Relaxed crystal structures

Ga3Te2S2 (C2/m), relaxed in r2SCAN:
{"group": "C2/m", "cell": {"a": 12.477, "b": 3.802, "c": 6.74, "beta": 97.83}, "sites": [["Ga", "2a", 0, 0, 0], ["Ga", "4i", 0.2603, 0, 0.7764], ["Te", "4i", 0.1207, 0, 0.378], ["S", "4i", 0.3662, 0, 0.1018]]}

In3Te2S2 (C2/m), relaxed in r2SCAN:
{"group": "C2/m", "cell": {"a": 13.233, "b": 4.018, "c": 7.102, "beta": 97.39}, "sites": [["In", "2a", 0, 0, 0], ["In", "4i", 0.2549, 0, 0.7652], ["Te", "4i", 0.1182, 0, 0.3827], ["S", "4i", 0.3655, 0, 0.1026]]}

In3Te4 (C2/m), relaxed in r2SCAN:
{"group": "C2/m", "cell": {"a": 14.233, "b": 4.289, "c": 7.359, "beta": 99.4}, "sites": [["In", "2a", 0, 0, 0], ["In", "4i", 0.2663, 0, 0.7479], ["Te", "4i", 0.1233, 0, 0.3838], ["Te", "4i", 0.3734, 0, 0.1265]]}

Ga3Se2S2 (C2/m), relaxed in r2SCAN:
{"group": "C2/m", "cell": {"a": 12.078, "b": 3.64, "c": 6.378, "beta": 98.55}, "sites": [["Ga", "2a", 0, 0, 0], ["Ga", "4i", 0.2634, 0, 0.7568], ["Se", "4i", 0.1246, 0, 0.3779], ["S", "4i", 0.3706, 0, 0.1098]]}

Al3Se2S2 (C2/m), relaxed in r2SCAN:
{"group": "C2/m", "cell": {"a": 11.916, "b": 3.576, "c": 6.315, "beta": 98.59}, "sites": [["Al", "2a", 0, 0, 0], ["Al", "4i", 0.2562, 0, 0.7536], ["Se", "4i", 0.1271, 0, 0.3748], ["S", "4i", 0.3703, 0, 0.105]]}
